Relaxed crystal structures

DyInO3 (P63cm), relaxed in r2SCAN:
{"group": "P6_3cm", "cell": {"a": 6.284, "c": 12.249}, "sites": [["Dy", "2a", 0, 0, 0], ["Dy", "4b", "1/3", "2/3", 0.0371], ["In", "6c", 0.3334, 0, 0.2709], ["O", "2a", 0, 0, 0.3035], ["O", "4b", "1/3", "2/3", 0.2416], ["O", "6c", 0.3049, 0, 0.0996], ["O", "6c", 0.3634, 0, 0.4403]]}

DyAgO2 (R-3m), relaxed in r2SCAN:
{"group": "R-3m", "cell": {"a": 3.5, "c": 18.619}, "sites": [["Ag", "3a", 0, 0, 0], ["Dy", "3b", 0, 0, 0.5], ["O", "6c", 0, 0, 0.1106]]}

NaDyO2 (C2/c), relaxed in r2SCAN:
{"group": "C2/c", "cell": {"a": 6.618, "b": 13.183, "c": 5.926, "beta": 122.93}, "sites": [["Na", "4e", 0, 0.0557, 0.25], ["Na", "4e", 0, 0.8197, 0.25], ["Dy", "4e", 0, 0.3068, 0.25], ["Dy", "4e", 0, 0.5673, 0.25], ["O", "8f", 0.2071, 0.4366, 0.2083], ["O", "8f", 0.2294, 0.3119, 0.7097]]}

KDyO2 (R-3m), relaxed in r2SCAN:
{"group": "R-3m", "cell": {"a": 3.453, "c": 18.583}, "sites": [["K", "3a", 0, 0, 0], ["Dy", "3b", 0, 0, 0.5], ["O", "6c", 0, 0, 0.2287]]}

Na32O15 (Im-3m), no spin, relaxed in r2SCAN:
{"group": "Im-3m", "cell": {"a": 11.089}, "sites": [["O", "6b", 0, 0.5, 0.5], ["O", "24h", 0, 0.2518, 0.2518], ["Na", "16f", 0.1325, 0.1325, 0.1325], ["Na", "48k", 0.1243, 0.1243, 0.3766]]}
